Relaxed structures from a DFT study of interstitial H in amorphous In2O3

They can include metastable forms and reference structures, such as a clean host or a free molecule. Learned potentials proposed many of the starting structures, and made any amorphous part.

A periodic cell (HIn72O108, charge +1), relaxed in r2SCAN:
181
Lattice="13.4645 0 0 0 13.4645 0 0 0 13.4645" pbc="T T T"
O 0.564 4.356 0.074
O 8.369 1.672 0.248
O 2.816 1.942 0.188
In 7.057 0.023 0.292
In 7.742 5.114 0.343
In 13.432 6.656 0.315
In 0.813 0.672 0.421
In 10.381 1.066 0.471
In 3.835 13.385 0.526
In 4.701 2.995 0.553
In 10.408 7.742 0.65
O 4.216 7.912 0.703
O 5.562 11.938 0.654
O 11.518 5.973 0.82
O 12.511 8.563 0.801
In 8.888 10.657 0.752
In 3.248 6.069 0.92
In 6.362 7.833 0.971
O 11.345 2.965 1.142
O 2.002 12.581 1.101
O 12.295 0.466 1.207
O 8.527 6.99 1.311
O 9.924 12.527 1.263
O 6.101 5.804 1.58
O 13.043 11.032 1.743
O 2.041 9.31 1.829
O 10.159 9.471 1.858
O 3.419 4.185 1.982
O 1.256 6.056 2.03
In 1.262 3.917 2.08
O 8.808 4.401 2.166
O 0.909 1.86 2.269
O 5.985 3.014 2.266
In 10.973 4.676 2.299
O 7.197 0.443 2.36
In 8.095 2.485 2.448
O 4.036 0.797 2.485
In 11.715 12.375 2.523
O 5.888 9.06 2.626
In 5.905 11.144 2.63
In 1.668 11.237 2.64
O 8.003 11.098 2.725
O 9.951 1.399 2.823
In 12.511 9.245 2.822
In 12.231 1.869 2.9
In 3.853 8.818 2.901
O 3.821 11.001 3.149
In 5.156 4.966 3.206
O 3.777 6.679 3.177
O 12.774 3.904 3.31
In 8.448 6.301 3.326
In 8.872 13.026 3.268
In 2.395 1.266 3.706
In 5.653 1.262 3.703
O 10.44 5.874 3.9
In 1.827 6.915 3.879
In 9.307 9.796 3.934
O 12.517 0.16 4.013
O 0.001 7.832 4.106
O 10.424 11.709 4.054
O 1.91 12.762 4.204
O 8.207 8.115 4.315
O 0.172 10.722 4.279
O 5.905 12.485 4.323
O 11.144 8.982 4.384
O 7.352 2.266 4.529
O 6.853 5.747 4.528
O 1.831 3.051 4.618
O 2.653 8.801 4.777
In 3.852 12.176 4.902
O 4.874 3.901 4.968
In 11.617 7.132 5.13
O 4.144 0.853 5.229
In 0.052 3.934 5.323
O 8.563 13.197 5.404
O 1.627 5.559 5.476
In 0.122 12.567 5.46
O 5.674 9.907 5.572
In 6.703 8.045 5.681
In 6.856 4.054 5.753
In 0.66 9.345 5.761
In 6.907 11.611 5.939
In 3.121 4.07 5.986
O 8.669 10.554 6.019
O 11.954 2.722 6.077
O 12.441 5.467 6.197
In 10.268 12.152 6.153
In 8.371 1.541 6.367
O 8.879 3.551 6.419
O 4.961 7.282 6.564
In 3.909 9.171 6.572
O 1.162 0.507 6.694
In 10.696 4.381 6.668
O 10.056 6.538 6.761
O 12.861 7.986 6.8
O 3.455 11.45 6.792
O 11.995 13.133 6.924
In 4.763 1.089 7.215
O 6.512 2.279 7.168
O 0.537 11.05 7.243
In 1.194 6.527 7.302
O 1.973 8.515 7.329
In 13.012 1.567 7.484
O 3.621 2.76 7.47
O 10.861 10.747 7.547
O 7.704 8.317 7.572
O 6.193 12.711 7.598
O 6.858 5.142 7.665
O 0.716 3.403 7.947
O 2.967 5.406 7.856
In 1.965 12.606 8.04
O 8.972 0.595 8.136
In 8.455 6.5 8.104
In 9.15 9.749 8.051
In 11.621 7.028 8.206
In 4.96 6.074 8.263
O 4.775 9.577 8.486
O 10.961 4.957 8.742
In 12.33 11.687 8.651
O 3.792 0.083 8.796
In 4.678 11.589 8.786
In 6.773 3.333 8.964
O 0.01 6.338 9.008
In 1.241 9.509 9.036
In 2.736 3.615 9.106
O 10.312 8.289 9.229
O 12.089 2.029 9.345
In 12.919 4.187 9.447
In 7.398 13.179 9.396
O 2.556 11.092 9.526
O 5.047 4.318 9.632
O 8.479 11.159 9.557
O 0.485 12.939 9.594
In 10.097 1.392 9.746
O 12.845 9.938 9.821
O 8.722 3.149 9.912
O 6.353 1.589 10.13
O 8.353 6.203 10.124
O 2.336 8.107 10.125
H 7.337 10.046 10.101
O 11.151 12.852 10.067
O 5.167 6.904 10.155
In 4.349 8.747 10.304
O 5.78 12.236 10.535
O 1.397 4.574 10.574
O 6.79 9.409 10.644
O 3.108 2.338 10.675
In 9.864 4.871 10.701
In 4.504 0.794 10.879
In 1.122 6.654 10.912
O 8.668 0.421 11.002
In 12.717 0.569 11
In 11.453 8.747 10.984
O 11.86 4.554 11.207
In 9.631 11.921 11.194
In 1.708 11.897 11.3
In 5.33 5.287 11.519
In 7.924 7.843 11.465
O 12.824 7.364 11.74
In 7.847 2.467 11.814
O 11.042 1.614 11.983
O 4.226 9.86 12.024
O 3.287 12.973 11.977
O 9.883 7.839 12.108
O 0.329 1.951 12.217
In 2.055 3.313 12.217
O 10.916 10.52 12.223
In 6.094 10.81 12.244
O 1.19 10.117 12.288
O 0.001 12.607 12.413
O 9.081 4.19 12.496
O 6.689 6.609 12.56
O 6.351 3.756 12.665
O 8.025 11.88 12.698
In 12.241 3.366 12.791
O 3.743 4.689 12.772
O 1.89 7.037 12.919
O 5.42 1.1 12.997
In 12.847 10.617 13.165
In 2.666 9.042 13.253
O 7.366 9.356 13.343

A periodic cell (HIn72O108, charge +1), relaxed in HSE06:
181
Lattice="13.4645 0 0 0 13.4645 0 0 0 13.4645" pbc="T T T"
O 0.553 4.345 0.051
O 8.361 1.657 0.229
O 2.828 1.967 0.182
In 7.043 0.025 0.294
In 7.722 5.121 0.343
In 13.41 6.679 0.316
In 0.8 0.671 0.414
In 10.365 1.064 0.48
In 3.83 13.413 0.521
In 4.7 3.016 0.551
In 10.384 7.762 0.661
O 4.194 7.9 0.692
O 5.551 11.951 0.667
O 11.505 6.01 0.827
O 12.501 8.58 0.818
In 8.817 10.668 0.793
In 3.235 6.071 0.916
In 6.327 7.83 0.969
O 11.345 2.965 1.121
O 2.007 12.618 1.12
O 12.285 0.464 1.202
O 8.504 6.984 1.315
O 9.911 12.528 1.279
O 6.055 5.801 1.539
O 2.06 9.352 1.824
O 10.101 9.478 1.841
O 13.038 11.041 1.756
In 1.251 3.917 2.026
O 3.402 4.195 1.973
O 1.236 6.044 2.029
O 8.805 4.389 2.138
O 0.909 1.873 2.252
O 5.972 3.01 2.265
In 10.959 4.676 2.261
O 7.204 0.452 2.356
O 4.03 0.803 2.491
In 8.081 2.492 2.456
In 11.699 12.374 2.516
O 5.841 9.069 2.614
In 5.878 11.142 2.635
In 1.681 11.264 2.644
O 9.938 1.403 2.809
In 12.552 9.247 2.827
O 7.977 11.107 2.76
In 12.227 1.859 2.874
In 3.825 8.816 2.919
In 5.16 4.971 3.197
O 3.756 6.68 3.166
O 3.807 11.002 3.195
O 12.755 3.881 3.281
In 8.458 6.313 3.323
In 8.868 13.031 3.267
In 5.653 1.244 3.693
In 2.389 1.275 3.683
O 10.449 5.906 3.838
In 1.824 6.88 3.888
In 9.308 9.787 3.93
O 12.516 0.154 3.991
O 10.415 11.702 4.045
O 0.023 7.835 4.097
O 1.911 12.788 4.207
O 8.186 8.118 4.333
O 11.145 8.956 4.333
O 0.206 10.72 4.291
O 5.897 12.481 4.325
O 7.331 2.25 4.529
O 6.885 5.662 4.452
O 1.814 3.016 4.655
O 2.664 8.764 4.804
In 3.846 12.197 4.92
O 4.863 3.961 4.985
In 11.632 7.12 5.099
O 4.163 0.858 5.236
In 0.034 3.926 5.273
O 8.586 13.207 5.404
O 1.62 5.54 5.493
In 0.122 12.576 5.453
O 5.679 9.944 5.624
In 6.862 4.046 5.74
In 6.742 8.142 5.75
In 0.68 9.339 5.766
In 6.919 11.642 5.94
In 3.112 4.044 5.986
O 8.66 10.559 6.024
O 11.992 2.723 6.112
O 12.41 5.439 6.129
In 10.277 12.139 6.132
In 8.359 1.537 6.372
O 8.899 3.527 6.386
O 5.026 7.317 6.606
In 3.918 9.172 6.589
O 1.145 0.485 6.718
In 10.706 4.357 6.682
O 10.07 6.518 6.766
O 12.885 7.949 6.768
O 3.453 11.457 6.794
O 11.994 13.121 6.902
In 4.758 1.096 7.219
O 6.509 2.28 7.169
O 0.542 11.045 7.235
In 1.231 6.533 7.312
O 1.982 8.518 7.344
In 13.017 1.554 7.507
O 3.624 2.763 7.48
O 10.861 10.763 7.539
O 7.761 8.327 7.607
O 6.199 12.708 7.608
O 6.887 5.133 7.652
O 2.988 5.396 7.853
O 0.726 3.357 8.032
In 1.963 12.595 8.044
O 8.936 0.607 8.147
In 8.47 6.487 8.087
In 9.182 9.762 8.078
In 11.639 7.019 8.184
In 4.983 6.05 8.26
O 4.744 9.593 8.512
In 12.338 11.679 8.642
O 10.985 4.943 8.733
O 3.797 0.082 8.79
In 4.681 11.599 8.788
In 6.783 3.311 8.962
O 0.02 6.323 8.986
In 1.258 9.52 9.041
In 2.7 3.604 9.096
O 10.379 8.301 9.216
O 12.066 2.002 9.347
In 7.397 13.165 9.414
In 12.917 4.185 9.462
O 2.548 11.107 9.534
O 5.107 4.326 9.636
O 8.498 11.148 9.579
O 0.48 12.933 9.594
In 10.09 1.358 9.739
O 12.866 9.935 9.797
O 8.717 3.127 9.916
O 6.357 1.579 10.147
O 8.425 6.226 10.104
O 5.132 6.892 10.148
O 2.318 8.115 10.144
H 7.372 10.034 10.136
O 11.154 12.838 10.059
In 4.335 8.732 10.308
O 5.781 12.221 10.534
O 1.399 4.59 10.586
O 3.132 2.368 10.67
In 9.861 4.832 10.684
O 6.825 9.399 10.672
In 4.501 0.806 10.879
In 1.113 6.658 10.918
O 8.679 0.399 10.996
In 12.71 0.55 10.998
In 11.472 8.761 10.98
O 11.841 4.509 11.205
In 9.643 11.913 11.204
In 1.714 11.907 11.303
In 5.325 5.287 11.518
In 7.941 7.822 11.457
O 12.818 7.36 11.733
In 7.834 2.475 11.819
O 11.056 1.58 12.003
O 4.23 9.841 12.02
O 3.282 12.994 11.974
O 9.87 7.935 12.131
O 0.344 1.935 12.205
In 2.063 3.317 12.207
O 10.987 10.547 12.175
O 1.203 10.146 12.316
In 6.085 10.801 12.25
O 0.019 12.614 12.414
O 9.037 4.207 12.471
O 6.695 6.61 12.54
O 6.336 3.757 12.668
O 8.022 11.88 12.711
In 12.255 3.324 12.775
O 3.739 4.705 12.767
O 1.861 7.048 12.933
O 5.416 1.101 13.004
In 12.859 10.634 13.177
In 2.664 9.042 13.255
O 7.306 9.381 13.392

A periodic cell (HIn72O108, charge +1), relaxed in r2SCAN:
181
Lattice="13.4645 0 0 0 13.4645 0 0 0 13.4645" pbc="T T T"
O 0.579 4.316 0.13
O 8.408 1.668 0.24
O 2.828 1.942 0.169
In 7.101 0.016 0.258
In 0.903 0.701 0.34
In 7.732 5.101 0.343
In 10.417 1.027 0.405
In 13.419 6.521 0.352
In 4.733 3.009 0.544
O 11.457 5.753 0.634
O 5.578 11.946 0.617
In 3.896 13.427 0.56
In 10.445 7.634 0.688
O 4.211 7.907 0.651
In 8.892 10.607 0.669
In 3.286 6.037 0.949
In 6.346 7.814 0.943
O 12.477 8.28 1.007
O 2.041 12.496 0.955
O 12.36 0.352 1.062
O 11.372 2.881 1.133
O 9.928 12.499 1.19
O 8.492 6.976 1.303
O 6.017 5.773 1.5
O 13.046 10.961 1.644
O 10.107 9.422 1.808
O 2.029 9.239 1.923
O 3.457 4.149 1.993
In 1.311 3.862 2.146
O 1.28 5.993 2.078
O 8.825 4.381 2.162
O 7.204 0.42 2.33
O 0.943 1.793 2.257
O 6.017 2.992 2.259
In 10.988 4.619 2.276
In 8.129 2.455 2.431
In 11.713 12.308 2.434
O 4.021 0.787 2.509
O 5.906 9.047 2.599
In 5.921 11.141 2.582
In 1.687 11.23 2.575
O 8.008 11.075 2.659
O 9.975 1.343 2.788
In 12.268 1.8 2.816
In 12.575 9.199 2.841
In 3.885 8.808 2.957
O 3.847 10.986 3.114
In 5.194 4.933 3.2
O 3.799 6.669 3.173
In 8.88 12.994 3.217
O 12.758 3.832 3.316
In 8.476 6.297 3.326
In 5.671 1.247 3.685
In 2.395 1.244 3.783
O 10.508 5.987 3.755
O 12.523 0.087 3.901
In 1.849 6.899 3.89
In 9.309 9.748 3.857
O 10.415 11.658 3.968
O 1.94 12.708 4.14
O 0.048 7.83 4.189
O 0.188 10.698 4.226
O 5.918 12.476 4.289
O 6.883 5.656 4.445
O 8.203 8.092 4.36
O 11.157 8.986 4.373
O 7.378 2.231 4.515
O 1.845 3.104 4.541
O 2.702 8.791 4.819
In 3.877 12.141 4.887
O 4.887 3.889 4.977
In 11.62 7.138 5.142
O 4.156 0.831 5.222
In 0.041 3.896 5.334
In 0.123 12.56 5.385
O 8.593 13.174 5.377
O 1.616 5.555 5.497
O 5.662 9.969 5.627
In 6.888 4.04 5.738
In 6.763 8.177 5.783
In 0.683 9.348 5.753
In 6.944 11.662 5.923
In 3.127 4.098 5.971
O 8.654 10.512 5.997
In 10.296 12.071 6.048
O 11.999 2.698 6.174
O 12.423 5.453 6.169
In 8.418 1.529 6.343
O 8.92 3.544 6.379
O 1.209 0.549 6.487
O 5.034 7.332 6.611
In 3.912 9.178 6.623
In 10.728 4.351 6.737
O 10.062 6.567 6.756
O 12.874 7.996 6.828
O 3.445 11.471 6.797
O 11.977 13.113 6.782
O 6.548 2.298 7.143
In 4.789 1.132 7.193
O 0.546 11.059 7.224
In 1.193 6.55 7.31
O 1.977 8.539 7.362
O 3.619 2.783 7.452
O 10.894 10.72 7.491
In 13.082 1.492 7.555
O 6.904 5.172 7.644
O 6.192 12.741 7.577
O 7.696 8.379 7.711
O 2.982 5.433 7.847
O 0.75 3.397 7.982
In 1.954 12.712 7.971
In 8.485 6.525 8.118
In 9.178 9.806 8.1
O 8.965 0.654 8.153
In 11.615 7.072 8.227
In 4.979 6.067 8.269
O 4.724 9.615 8.571
In 12.291 11.779 8.579
In 4.645 11.646 8.749
O 3.792 0.143 8.771
O 10.941 5.021 8.764
In 6.831 3.346 8.938
O 0.002 6.346 9.007
In 1.166 9.625 8.987
In 2.708 3.641 9.084
O 0.272 13.387 9.095
O 12.029 2.157 9.325
O 10.341 8.342 9.271
In 12.918 4.207 9.449
In 7.416 13.184 9.376
O 2.441 11.245 9.525
O 8.533 11.248 9.53
O 5.123 4.324 9.614
H 6.704 9.511 9.738
In 10.103 1.435 9.764
O 8.734 3.191 9.92
O 12.812 10.092 9.855
O 6.378 1.598 10.094
O 8.379 6.262 10.146
O 11.183 12.906 10.074
O 4.895 6.864 10.187
O 2.187 8.26 10.194
In 4.216 8.75 10.373
O 5.776 12.234 10.494
O 1.401 4.622 10.584
O 3.136 2.408 10.671
In 9.874 4.899 10.722
O 6.553 9.256 10.661
In 4.539 0.883 10.849
In 12.811 0.655 10.89
In 1.073 6.696 10.918
O 8.662 0.46 11.017
In 11.479 8.82 11.026
O 11.877 4.604 11.213
In 9.639 11.978 11.172
In 5.322 5.281 11.511
In 7.936 7.877 11.507
In 2.139 11.621 11.566
In 7.857 2.477 11.814
O 12.793 7.397 11.775
O 11.082 1.628 11.945
O 3.993 10.051 12.009
O 3.429 13.063 12.001
O 0.344 2.013 12.178
In 2.064 3.362 12.218
O 9.873 8.001 12.175
O 10.933 10.627 12.243
In 6.039 10.85 12.179
O 0.271 12.671 12.161
O 1.111 10.046 12.407
O 9.088 4.193 12.503
O 6.691 6.597 12.531
O 6.363 3.759 12.648
O 8.014 11.859 12.65
In 12.229 3.403 12.792
O 3.759 4.673 12.788
O 1.867 6.959 12.943
O 5.479 1.143 13.005
In 12.845 10.958 13.033
In 2.566 8.944 13.347
O 7.284 9.356 13.252

A periodic cell (HIn72O108, charge +1), relaxed in HSE06:
181
Lattice="13.4645 0 0 0 13.4645 0 0 0 13.4645" pbc="T T T"
O 0.565 4.31 0.109
O 8.399 1.654 0.225
O 2.83 1.955 0.159
In 7.085 0.02 0.263
In 0.897 0.707 0.333
In 7.725 5.105 0.342
In 10.402 1.026 0.417
In 13.39 6.537 0.351
In 4.73 3.023 0.54
O 11.44 5.791 0.647
O 4.202 7.861 0.582
O 5.57 11.957 0.629
In 3.893 13.447 0.553
In 10.427 7.661 0.692
In 8.822 10.615 0.707
In 3.26 6.035 0.939
In 6.311 7.806 0.93
O 12.459 8.288 1.031
O 2.043 12.533 0.976
O 12.354 0.352 1.061
O 11.372 2.883 1.115
O 9.921 12.496 1.204
O 8.481 6.971 1.301
O 6.01 5.773 1.49
O 13.042 10.97 1.656
O 10.049 9.428 1.8
O 2.069 9.281 1.908
O 3.439 4.159 1.982
In 1.294 3.865 2.097
O 8.823 4.365 2.135
O 1.255 5.981 2.081
O 0.941 1.81 2.24
In 10.971 4.62 2.249
O 7.211 0.427 2.33
O 5.999 2.986 2.26
In 8.114 2.46 2.439
In 11.699 12.307 2.428
O 4.022 0.791 2.507
O 5.846 9.064 2.558
In 5.892 11.144 2.589
In 1.7 11.254 2.579
O 7.979 11.084 2.688
O 9.961 1.345 2.772
In 12.264 1.791 2.789
In 12.61 9.202 2.85
In 3.859 8.814 2.994
O 3.774 6.678 3.149
In 5.192 4.935 3.188
O 3.833 10.992 3.167
In 8.879 12.997 3.216
O 12.737 3.81 3.29
In 8.477 6.31 3.316
In 5.673 1.23 3.675
In 2.398 1.259 3.749
O 10.499 5.996 3.72
O 12.518 0.085 3.881
In 1.843 6.861 3.9
In 9.308 9.74 3.855
O 10.405 11.652 3.963
O 1.938 12.74 4.136
O 0.069 7.834 4.181
O 0.222 10.697 4.238
O 11.157 8.962 4.334
O 5.906 12.476 4.295
O 6.918 5.577 4.381
O 8.172 8.1 4.364
O 7.356 2.22 4.518
O 1.83 3.078 4.568
O 2.712 8.754 4.848
In 3.864 12.172 4.906
O 4.875 3.965 4.997
In 11.626 7.125 5.114
O 4.168 0.848 5.222
In 0.018 3.886 5.287
In 0.121 12.572 5.373
O 8.607 13.184 5.375
O 1.607 5.539 5.517
In 6.89 4.037 5.732
O 5.666 9.995 5.668
In 6.809 8.265 5.849
In 0.696 9.338 5.761
In 6.948 11.687 5.923
In 3.114 4.074 5.975
O 8.637 10.519 6.004
In 10.298 12.066 6.034
O 12.382 5.422 6.094
O 12.033 2.699 6.204
In 8.399 1.525 6.348
O 8.932 3.522 6.36
O 1.196 0.523 6.512
In 3.925 9.175 6.64
In 10.731 4.33 6.74
O 5.096 7.367 6.659
O 10.072 6.556 6.771
O 12.895 7.953 6.8
O 3.447 11.481 6.8
O 11.98 13.095 6.762
O 6.537 2.302 7.144
In 4.779 1.14 7.196
O 0.554 11.043 7.223
In 1.229 6.555 7.324
O 1.987 8.539 7.375
O 3.617 2.787 7.464
O 10.887 10.739 7.483
In 13.087 1.479 7.573
O 6.928 5.165 7.64
O 6.198 12.742 7.583
O 7.752 8.389 7.745
O 3.001 5.423 7.849
In 1.949 12.697 7.976
O 0.751 3.356 8.053
In 8.494 6.516 8.113
In 9.211 9.817 8.132
O 8.931 0.666 8.161
In 11.631 7.059 8.21
In 4.998 6.052 8.273
O 4.698 9.633 8.589
In 12.3 11.768 8.569
In 4.652 11.656 8.747
O 3.795 0.141 8.766
O 10.966 5.001 8.752
In 6.84 3.326 8.938
O 0.011 6.329 8.989
In 1.186 9.631 8.994
In 2.678 3.634 9.081
O 0.265 13.373 9.096
O 12.011 2.132 9.332
O 10.409 8.357 9.259
In 7.417 13.172 9.392
In 12.912 4.196 9.46
O 2.436 11.256 9.533
O 5.184 4.34 9.625
O 8.554 11.245 9.552
In 10.098 1.407 9.757
H 6.738 9.513 9.766
O 12.833 10.088 9.83
O 8.729 3.172 9.924
O 6.377 1.588 10.11
O 8.454 6.291 10.138
O 11.183 12.895 10.061
O 4.883 6.858 10.182
O 2.183 8.258 10.206
In 4.217 8.739 10.372
O 5.787 12.211 10.489
O 1.401 4.636 10.595
O 3.156 2.433 10.667
In 9.873 4.868 10.708
O 6.573 9.24 10.677
In 4.534 0.896 10.848
In 12.801 0.634 10.887
In 1.063 6.7 10.92
O 8.671 0.447 11.011
In 11.495 8.837 11.023
O 11.859 4.561 11.212
In 9.652 11.977 11.185
In 5.319 5.285 11.517
In 7.952 7.868 11.517
In 2.151 11.632 11.561
In 7.851 2.484 11.821
O 12.785 7.4 11.764
O 11.094 1.589 11.965
O 4.005 10.039 11.998
O 3.444 13.064 11.996
O 0.357 1.998 12.161
In 2.068 3.365 12.209
O 9.864 8.088 12.194
O 11.004 10.657 12.2
In 6.035 10.842 12.182
O 0.289 12.679 12.163
O 1.139 10.079 12.436
O 9.054 4.203 12.48
O 6.705 6.59 12.517
O 6.353 3.76 12.653
O 8.012 11.862 12.668
In 12.243 3.357 12.774
O 3.755 4.678 12.783
O 5.471 1.146 13.017
O 1.827 6.968 12.957
In 12.87 10.98 13.045
In 2.576 8.938 13.341
O 7.244 9.365 13.276

A periodic cell (HIn72O108, charge +1), relaxed in r2SCAN:
181
Lattice="13.4645 0 0 0 13.4645 0 0 0 13.4645" pbc="T T T"
O 8.414 1.664 0.242
O 2.81 1.965 0.217
O 0.6 4.28 0.181
In 7.092 0.017 0.251
In 0.919 0.704 0.323
In 7.758 5.107 0.328
In 10.427 1.024 0.399
In 4.753 2.995 0.543
In 0.021 6.402 0.547
O 11.485 5.704 0.589
In 10.468 7.623 0.626
O 4.228 7.877 0.579
O 5.579 11.936 0.598
In 3.884 13.401 0.567
In 8.936 10.615 0.691
In 6.37 7.814 0.931
O 2.016 12.463 0.949
O 12.372 0.309 1.034
In 3.331 6.029 0.959
O 12.508 8.176 1.023
O 11.386 2.861 1.127
O 9.95 12.496 1.202
O 8.554 6.953 1.286
O 6.067 5.787 1.526
O 13.018 10.928 1.638
O 10.19 9.414 1.811
O 2.046 9.21 1.912
O 3.515 4.148 1.998
O 1.351 5.924 2.146
In 1.397 3.784 2.178
O 8.83 4.369 2.16
O 7.207 0.407 2.328
O 0.946 1.74 2.278
O 6.029 2.983 2.262
In 10.984 4.599 2.263
In 8.133 2.442 2.429
O 4.006 0.768 2.514
In 11.723 12.298 2.459
O 5.9 9.039 2.584
In 5.934 11.13 2.554
In 1.667 11.197 2.573
O 8.025 11.066 2.667
O 9.983 1.337 2.788
In 12.277 1.789 2.807
In 12.508 9.179 2.829
In 3.891 8.818 2.965
O 3.846 10.983 3.083
In 5.222 4.936 3.208
O 3.822 6.685 3.175
In 8.885 12.989 3.224
O 12.766 3.823 3.297
In 8.49 6.29 3.311
In 5.668 1.232 3.675
O 10.523 5.963 3.748
In 2.387 1.196 3.83
O 12.532 0.088 3.905
In 1.87 6.918 3.919
In 9.309 9.744 3.869
O 10.418 11.653 3.985
O 1.932 12.659 4.149
O 0.034 7.81 4.17
O 0.151 10.68 4.204
O 8.18 8.093 4.306
O 5.914 12.456 4.268
O 11.142 8.969 4.407
O 7.372 2.231 4.513
O 1.857 3.104 4.512
O 6.9 5.679 4.472
O 2.678 8.805 4.817
In 3.88 12.103 4.876
O 4.893 3.901 4.982
In 11.619 7.112 5.143
O 4.158 0.807 5.216
In 0.039 3.9 5.301
In 0.112 12.54 5.392
O 8.575 13.172 5.373
O 1.619 5.546 5.492
O 5.626 9.936 5.593
In 6.892 4.038 5.746
In 6.71 8.111 5.711
In 0.642 9.345 5.752
In 6.913 11.632 5.907
In 3.13 4.099 5.97
O 8.634 10.516 5.982
In 10.27 12.076 6.067
O 12.009 2.704 6.163
O 12.455 5.446 6.204
In 8.406 1.524 6.338
O 8.924 3.536 6.39
O 1.208 0.559 6.458
O 4.983 7.299 6.586
In 3.88 9.16 6.624
O 10.062 6.52 6.749
In 10.735 4.341 6.753
O 12.84 7.986 6.821
O 3.434 11.474 6.79
O 11.963 13.122 6.774
O 6.539 2.29 7.139
In 4.786 1.114 7.188
O 0.527 11.07 7.189
In 1.147 6.52 7.307
O 3.599 2.76 7.432
O 1.928 8.514 7.365
In 13.093 1.509 7.548
O 10.811 10.756 7.55
O 6.883 5.167 7.642
O 7.68 8.345 7.6
O 6.187 12.718 7.569
O 2.952 5.418 7.855
O 0.752 3.404 8.014
In 1.954 12.719 7.957
In 8.461 6.529 8.1
In 9.054 9.837 8.097
O 8.952 0.665 8.155
In 11.594 7.076 8.223
In 4.952 6.067 8.273
O 4.593 9.605 8.553
In 12.278 11.804 8.559
O 3.791 0.13 8.761
O 10.956 5.03 8.78
In 4.652 11.621 8.757
In 6.826 3.343 8.934
In 1.196 9.617 9.01
In 2.727 3.619 9.085
O 0 6.385 9.059
O 0.26 13.424 9.061
O 10.278 8.356 9.205
O 12.02 2.193 9.323
In 7.392 13.199 9.375
In 12.919 4.224 9.469
O 2.395 11.279 9.529
O 8.528 11.302 9.544
O 5.113 4.309 9.607
In 10.098 1.459 9.748
O 12.802 10.123 9.81
O 8.737 3.22 9.914
O 6.369 1.606 10.093
O 8.363 6.289 10.133
O 11.187 12.938 10.083
O 4.769 6.807 10.2
O 2.24 8.324 10.29
In 4.361 8.775 10.425
O 5.731 12.289 10.513
O 1.413 4.613 10.601
O 3.145 2.4 10.679
In 9.867 4.942 10.723
In 4.532 0.845 10.846
O 6.421 9.271 10.796
In 12.82 0.689 10.869
In 1.209 6.667 10.891
In 11.328 8.99 10.911
O 8.653 0.504 11.015
O 11.911 4.731 11.242
In 9.614 12.042 11.177
In 5.337 5.275 11.509
In 7.865 7.957 11.463
In 2.162 11.565 11.59
O 12.951 7.792 11.669
In 7.878 2.485 11.811
O 11.082 1.666 11.94
H 0.044 8.538 12
O 3.893 10.122 12.049
O 3.32 13.133 12.02
O 9.882 7.985 12.101
O 0.295 12.7 12.126
O 0.335 2.04 12.173
In 2.08 3.348 12.229
O 10.909 10.682 12.242
In 6.082 10.816 12.17
O 1.001 10.005 12.432
O 9.124 4.19 12.501
O 6.719 6.585 12.529
O 6.381 3.756 12.652
O 8.03 11.877 12.664
In 12.215 3.441 12.785
O 3.768 4.672 12.792
O 5.456 1.134 13.019
O 1.797 6.945 12.966
In 12.809 11.095 13.044
In 2.565 8.943 13.336
O 7.375 9.367 13.355
